Relaxed structures from a DFT study of the gas-phase ligand exchange AlH(CH3)2 + Zn(C2H5)2 → AlH(C2H5)(CH3) + Zn(C2H5)(CH3)

They can include metastable forms and fragments. Learned potentials proposed many of the starting structures.

A free molecule (3 C, 8 H and 1 Zn atoms, singlet), relaxed in ωB97X-D3(BJ):
12
pbc="F F F"
Zn 0.489 -0.099 0.685
C -1.304 0.252 -0.008
H -1.991 -0.513 0.399
H -1.659 1.211 0.412
C -1.414 0.285 -1.542
H -2.445 0.486 -1.883
H -0.773 1.067 -1.984
H -1.108 -0.672 -1.998
C 2.274 -0.449 1.373
H 2.246 -1.144 2.229
H 2.922 -0.9 0.603
H 2.763 0.478 1.715

The products' complex (1 Al, 6 C, 17 H and 1 Zn atoms, singlet), relaxed in ωB97X-D3(BJ):
25
pbc="F F F"
Al 1.621 -0.241 -0.386
C 3.457 0.181 0.131
H 3.952 -0.69 0.596
H 3.502 1.007 0.861
H 4.072 0.475 -0.735
C 0.429 -0.47 1.312
H -0.587 -0.896 1.35
H 1.087 -1.338 1.524
H 0.553 0.187 2.19
H 0.893 1.271 -1.007
Zn -0.411 1.188 0.044
C 1.024 -1.555 -1.719
H 1.274 -2.577 -1.38
H 1.577 -1.419 -2.666
C -0.487 -1.452 -1.981
H -0.851 -2.176 -2.73
H -1.075 -1.63 -1.063
H -0.767 -0.45 -2.356
C -2.143 1.948 0.547
H -1.973 2.945 0.992
H -2.726 2.133 -0.372
C -2.945 1.069 1.517
H -2.4 0.894 2.46
H -3.162 0.076 1.086
H -3.916 1.52 1.785

The reactants' complex (1 Al, 6 C, 17 H and 1 Zn atoms, singlet), relaxed in ωB97X-D3(BJ):
25
pbc="F F F"
Al -0.349 1.723 -0.185
C 0.867 2.979 0.694
H 0.523 3.217 1.717
H 0.928 3.934 0.146
H 1.894 2.587 0.78
C -2.13 2.186 -0.856
H -2.796 2.509 -0.037
H -2.094 3.013 -1.585
H -2.625 1.335 -1.356
H 0.537 1.119 -1.627
Zn 0.448 -0.474 -1.123
C 0.835 -2.342 -1.564
H 1.93 -2.483 -1.529
H 0.553 -2.523 -2.616
C 0.143 -3.36 -0.647
H 0.418 -3.215 0.412
H -0.956 -3.281 -0.703
H 0.403 -4.401 -0.907
C -0.43 -0.049 0.918
H -1.039 -0.94 0.676
H -1.142 0.534 1.54
C 0.775 -0.44 1.791
H 1.495 -1.078 1.247
H 0.478 -1.002 2.693
H 1.331 0.451 2.121

The products' complex (1 Al, 6 C, 17 H and 1 Zn atoms, singlet), relaxed in ωB97X-D3(BJ):
25
pbc="F F F"
Al 0.877 0.001 1.443
C 0.982 -1.031 -0.369
H 0.136 -1.444 -0.942
H 1.818 -0.867 -1.07
H 1.314 -1.881 0.261
C 2.654 0.148 2.241
H 3.013 -0.832 2.6
H 2.663 0.83 3.108
H 3.401 0.524 1.521
H 0.459 1.615 0.794
Zn 0.119 1.014 -0.737
C -0.796 -0.524 2.329
H -0.934 0.05 3.263
H -0.74 -1.583 2.643
C -2.012 -0.321 1.411
H -1.93 -0.916 0.484
H -2.968 -0.607 1.882
H -2.12 0.737 1.109
C -0.601 1.409 -2.513
H -1.505 2.032 -2.397
H 0.125 2.042 -3.053
C -0.924 0.155 -3.338
H -1.328 0.403 -4.335
H -0.03 -0.471 -3.499
H -1.673 -0.483 -2.838
